Relaxed structures from a DFT study of the reaction C2H5* + H* → C2H6(g) (recombinative desorption) at two bonded surface atoms (Al-C2H5 and N-H) on otherwise clean AlN(10-10)

They can include metastable forms and reference structures, such as a clean host or a free molecule. Learned potentials proposed many of the starting structures, and made any amorphous part.

A slab (Al48C2H22N48), relaxed in r2SCAN+rVV10 with the first 48 atoms held:
120
Lattice="12.4152 0 0 0 9.9456 0 0 0 25" pbc="T T F"
H 0 4.48 6
H 3.104 4.48 6
H 6.208 4.48 6
H 9.311 4.48 6
H 0 9.453 6
H 3.104 9.453 6
H 6.208 9.453 6
H 9.311 9.453 6
H 0 2.213 6.542
H 3.104 2.213 6.542
H 6.208 2.213 6.542
H 9.311 2.213 6.542
H 0 7.186 6.542
H 3.104 7.186 6.542
H 6.208 7.186 6.542
H 9.311 7.186 6.542
Al 0 0 7.501
Al 3.104 0 7.501
Al 6.208 0 7.501
Al 9.311 0 7.501
N 0 1.898 7.501
N 3.104 1.898 7.501
N 6.208 1.898 7.501
N 9.311 1.898 7.501
Al 0 4.973 7.501
Al 3.104 4.973 7.501
Al 6.208 4.973 7.501
Al 9.311 4.973 7.501
N 0 6.871 7.501
N 3.104 6.871 7.501
N 6.208 6.871 7.501
N 9.311 6.871 7.501
Al 1.552 2.486 8.397
Al 4.656 2.486 8.397
Al 7.76 2.486 8.397
Al 10.863 2.486 8.397
N 1.552 4.385 8.397
N 4.656 4.385 8.397
N 7.76 4.385 8.397
N 10.863 4.385 8.397
Al 1.552 7.459 8.397
Al 4.656 7.459 8.397
Al 7.76 7.459 8.397
Al 10.863 7.459 8.397
N 1.552 9.357 8.397
N 4.656 9.357 8.397
N 7.76 9.357 8.397
N 10.863 9.357 8.397
N 1.556 1.881 10.177
N 4.656 1.875 10.17
N 7.752 1.884 10.186
N 10.868 1.88 10.186
Al 1.55 4.931 10.194
Al 4.656 4.94 10.185
Al 7.759 4.931 10.196
Al 10.864 4.934 10.201
N 1.55 6.843 10.177
N 4.658 6.848 10.177
N 7.759 6.843 10.179
N 10.863 6.846 10.178
Al 1.55 9.92 10.192
Al 4.656 9.917 10.192
Al 7.761 9.919 10.195
Al 10.864 9.914 10.198
Al -0.001 7.457 11.045
Al 3.101 7.461 11.032
Al 6.211 7.464 11.037
Al 9.312 7.455 11.046
Al 0.014 2.478 11.066
Al 3.116 2.469 11.071
Al 6.184 2.466 11.08
Al 9.31 2.48 11.052
N 0.002 4.364 11.092
N 3.117 4.364 11.081
N 6.195 4.361 11.092
N 9.308 4.366 11.095
N 0 9.342 11.088
N 3.101 9.338 11.072
N 6.21 9.344 11.083
N 9.311 9.34 11.088
N 0.018 1.858 12.912
N 3.109 1.874 12.856
N 6.188 1.875 12.899
N 9.312 1.857 12.89
Al 3.062 4.919 12.895
Al 6.245 4.921 12.908
N -0.001 6.821 12.877
N 3.109 6.814 12.868
N 6.206 6.817 12.878
N 9.308 6.824 12.883
Al 3.096 9.925 12.93
Al 0.004 4.918 12.962
Al 9.313 4.922 12.969
Al 0.004 9.901 12.963
Al 6.211 9.925 12.953
Al 9.313 9.9 12.962
Al 7.748 2.584 13.53
Al 10.87 2.591 13.535
Al 1.555 7.559 13.513
Al 4.653 7.598 13.471
Al 7.758 7.572 13.52
Al 10.865 7.564 13.523
Al 1.588 2.574 13.603
N 1.56 4.349 13.729
N 4.654 4.339 13.721
N 7.753 4.341 13.74
N 10.865 4.342 13.736
N 1.559 9.304 13.713
N 4.65 9.329 13.688
N 7.756 9.318 13.724
N 10.865 9.313 13.727
Al 4.63 2.41 13.854
H 4.645 4.623 14.702
H 2.327 1.052 15.469
C 4.288 2.002 15.765
H 2.255 2.844 15.756
C 2.772 1.899 16.016
H 4.75 1.054 16.054
H 4.704 2.766 16.433
H 2.498 1.732 17.063
